Relaxed structures from a DFT study of these cases:
- interstitial Br in Ir (Fm-3m)
- a neutral Ir vacancy in Ir (Fm-3m)
- Br trapped at a vacancy in Ir (Fm-3m)
- Br migration by the interstitial mechanism in Ir (Fm-3m)

They can include metastable forms, forms that only their symmetry keeps from distorting, and reference structures, such as a clean host or a free molecule. Many lattices were held, and may come from another functional. Learned potentials proposed many of the starting structures, and made any amorphous part.

A supercell (1 Br and 108 Ir atoms), relaxed in r2SCAN:
109
Lattice="0 -11.5584 0 -11.5584 0 0 0 0 -11.5584" pbc="T T T"
Ir -7.424 -9.915 -9.915
Ir -9.914 -7.425 -9.913
Ir -3.847 -9.635 -9.635
Ir -0.024 -9.634 -9.633
Ir -5.755 -7.705 -9.633
Ir -1.933 -7.703 -9.635
Ir -7.705 -5.756 -9.633
Ir -3.846 -5.773 -9.638
Ir -0.102 -5.678 -9.624
Ir -9.635 -3.847 -9.635
Ir -5.772 -3.846 -9.638
Ir -1.948 -3.832 -9.638
Ir -7.703 -1.933 -9.635
Ir -3.831 -1.948 -9.639
Ir -0.007 -1.933 -9.637
Ir -5.677 -0.103 -9.623
Ir -9.633 -0.024 -9.633
Ir -1.933 -0.007 -9.637
Br -8.666 -8.668 -8.668
Ir -5.755 -9.633 -7.704
Ir -1.933 -9.635 -7.703
Ir -3.847 -7.703 -7.703
Ir -0.024 -7.705 -7.704
Ir -9.633 -5.756 -7.704
Ir -1.933 -5.773 -7.7
Ir -5.676 -5.677 -7.715
Ir -7.703 -3.847 -7.703
Ir -3.831 -3.832 -7.699
Ir -0.007 -3.847 -7.7
Ir -9.635 -1.933 -7.703
Ir -5.772 -1.934 -7.7
Ir -1.948 -1.948 -7.699
Ir -0.102 -0.103 -7.714
Ir -7.705 -0.024 -7.705
Ir -3.846 -0.007 -7.7
Ir -9.914 -9.914 -7.425
Ir -7.423 -7.422 -7.422
Ir -7.705 -9.633 -5.755
Ir -3.846 -9.638 -5.772
Ir -9.633 -7.705 -5.755
Ir -1.933 -7.701 -5.772
Ir -3.837 -5.771 -5.77
Ir 0.001 -5.781 -5.781
Ir -1.926 -3.854 -5.775
Ir -9.638 -3.846 -5.772
Ir -5.77 -3.837 -5.77
Ir -7.701 -1.933 -5.772
Ir -3.853 -1.926 -5.775
Ir -0.009 -1.943 -5.77
Ir -5.781 0.001 -5.78
Ir -1.943 -0.009 -5.77
Ir -0.102 -9.624 -5.677
Ir -5.677 -7.715 -5.677
Ir -7.715 -5.677 -5.676
Ir -9.624 -0.102 -5.677
Ir -1.926 -5.775 -3.853
Ir -0.004 -3.854 -3.853
Ir -5.775 -1.926 -3.853
Ir -3.853 -0.005 -3.853
Ir -9.635 -9.635 -3.847
Ir -5.772 -9.638 -3.846
Ir -1.948 -9.639 -3.832
Ir -7.703 -7.703 -3.847
Ir -3.831 -7.7 -3.831
Ir -0.007 -7.701 -3.846
Ir -9.638 -5.773 -3.846
Ir -5.77 -5.771 -3.837
Ir -7.699 -3.831 -3.831
Ir -3.848 -3.848 -3.848
Ir -9.639 -1.948 -3.832
Ir -1.931 -1.932 -3.848
Ir -7.701 -0.007 -3.847
Ir -0.009 -0.01 -3.837
Ir -7.703 -9.635 -1.933
Ir -3.831 -9.639 -1.948
Ir -0.007 -9.638 -1.933
Ir -9.635 -7.703 -1.933
Ir -5.772 -7.701 -1.933
Ir -1.948 -7.7 -1.948
Ir -7.701 -5.773 -1.933
Ir -3.853 -5.775 -1.926
Ir -0.009 -5.77 -1.943
Ir -5.775 -3.854 -1.926
Ir -9.639 -3.832 -1.948
Ir -1.931 -3.848 -1.931
Ir -7.699 -1.948 -1.948
Ir -3.848 -1.932 -1.931
Ir -0.004 -1.926 -1.926
Ir -9.638 -0.007 -1.933
Ir -5.77 -0.01 -1.943
Ir -1.926 -0.005 -1.926
Ir -5.677 -9.624 -0.102
Ir -0.102 -7.714 -0.102
Ir -9.624 -5.678 -0.102
Ir -7.715 -0.103 -0.103
Ir -9.633 -9.634 -0.024
Ir -1.933 -9.638 -0.007
Ir -7.705 -7.705 -0.024
Ir -3.847 -7.701 -0.007
Ir -5.78 -5.781 0.001
Ir -1.943 -5.77 -0.009
Ir -3.853 -3.854 -0.004
Ir -7.701 -3.847 -0.007
Ir -0.009 -3.837 -0.009
Ir -9.638 -1.934 -0.007
Ir -5.77 -1.943 -0.009
Ir -1.926 -1.926 -0.004
Ir -3.837 -0.01 -0.009
Ir 0.001 0.001 0.001

A supercell (1 Br and 107 Ir atoms), relaxed in r2SCAN:
108
Lattice="0 -11.5584 0 -11.5584 0 0 0 0 -11.5584" pbc="T T T"
Br -0.156 -0.248 -11.52
Ir -5.779 -11.555 -9.634
Ir -9.594 -11.541 -9.602
Ir -1.962 -11.536 -9.594
Ir -11.547 -9.595 -9.606
Ir -7.702 -9.628 -9.631
Ir -3.86 -9.625 -9.629
Ir -9.629 -7.703 -9.631
Ir -5.778 -7.703 -9.629
Ir -1.926 -7.701 -9.63
Ir -11.556 -5.78 -9.634
Ir -7.703 -5.778 -9.629
Ir -3.853 -5.778 -9.631
Ir -9.624 -3.863 -9.627
Ir -5.778 -3.853 -9.631
Ir -1.931 -3.866 -9.626
Ir -11.542 -1.965 -9.587
Ir -7.7 -1.926 -9.63
Ir -3.864 -1.93 -9.627
Ir -11.552 -11.549 -7.719
Ir -9.627 -9.626 -7.7
Ir -5.778 -9.628 -7.702
Ir -1.927 -9.627 -7.7
Ir -7.703 -7.703 -7.706
Ir -3.852 -7.702 -7.704
Ir 0 -7.693 -7.694
Ir -9.628 -5.779 -7.703
Ir -5.778 -5.778 -7.704
Ir -1.927 -5.777 -7.705
Ir -7.701 -3.853 -7.704
Ir -3.855 -3.854 -7.702
Ir 0.001 -3.862 -7.696
Ir -9.627 -1.927 -7.699
Ir -5.777 -1.927 -7.706
Ir -1.927 -1.927 -7.698
Ir -7.692 0 -7.694
Ir -3.862 0 -7.696
Ir -9.631 -11.555 -5.78
Ir -1.923 -11.555 -5.779
Ir -11.556 -9.631 -5.78
Ir -7.7 -9.626 -5.78
Ir -3.855 -9.628 -5.78
Ir -9.625 -7.701 -5.78
Ir -5.778 -7.702 -5.78
Ir -1.929 -7.705 -5.78
Ir -7.702 -5.778 -5.78
Ir -3.854 -5.778 -5.78
Ir 0 -5.786 -5.778
Ir -9.629 -3.854 -5.78
Ir -5.778 -3.854 -5.78
Ir -1.925 -3.851 -5.78
Ir -11.555 -1.922 -5.779
Ir -7.705 -1.929 -5.78
Ir -3.85 -1.926 -5.78
Ir -5.782 -0.001 -5.778
Ir -9.627 -9.627 -3.858
Ir -5.778 -9.627 -3.857
Ir -1.926 -9.628 -3.858
Ir -7.703 -7.703 -3.853
Ir -3.852 -7.702 -3.855
Ir 0 -7.693 -3.865
Ir -9.627 -5.779 -3.856
Ir -5.778 -5.778 -3.856
Ir -1.928 -5.777 -3.854
Ir -7.701 -3.853 -3.856
Ir -3.854 -3.854 -3.858
Ir 0.001 -3.862 -3.863
Ir -9.628 -1.926 -3.859
Ir -5.777 -1.928 -3.853
Ir -1.927 -1.926 -3.86
Ir -7.692 -0.001 -3.865
Ir -3.862 0 -3.864
Ir -11.552 -11.549 -3.837
Ir -9.597 -11.542 -1.957
Ir -1.959 -11.538 -1.966
Ir -11.548 -9.6 -1.952
Ir -11.544 -1.961 -1.97
Ir -5.779 -11.555 -1.927
Ir -7.702 -9.628 -1.929
Ir -3.86 -9.625 -1.931
Ir -9.629 -7.703 -1.928
Ir -5.778 -7.702 -1.931
Ir -1.926 -7.702 -1.929
Ir -11.556 -5.78 -1.926
Ir -7.702 -5.779 -1.93
Ir -3.854 -5.778 -1.929
Ir -9.624 -3.862 -1.932
Ir -5.778 -3.854 -1.929
Ir -1.931 -3.865 -1.934
Ir -7.7 -1.926 -1.93
Ir -3.863 -1.929 -1.933
Ir -7.723 -11.55 -0.002
Ir -3.845 -11.548 -0.002
Ir -9.611 -9.609 -0.002
Ir -5.779 -9.631 -0.001
Ir -1.954 -9.588 -0.003
Ir -11.553 -7.725 -0.001
Ir -7.695 -7.695 0
Ir -3.863 -7.693 0
Ir -9.631 -5.78 -0.001
Ir -5.785 -5.788 0
Ir -1.923 -5.78 -0.001
Ir -11.551 -3.851 -0.002
Ir -7.694 -3.862 0
Ir -3.864 -3.865 -0.001
Ir -9.584 -1.958 -0.004
Ir -1.982 -1.978 -0.005
Ir -5.779 -1.922 -0.001
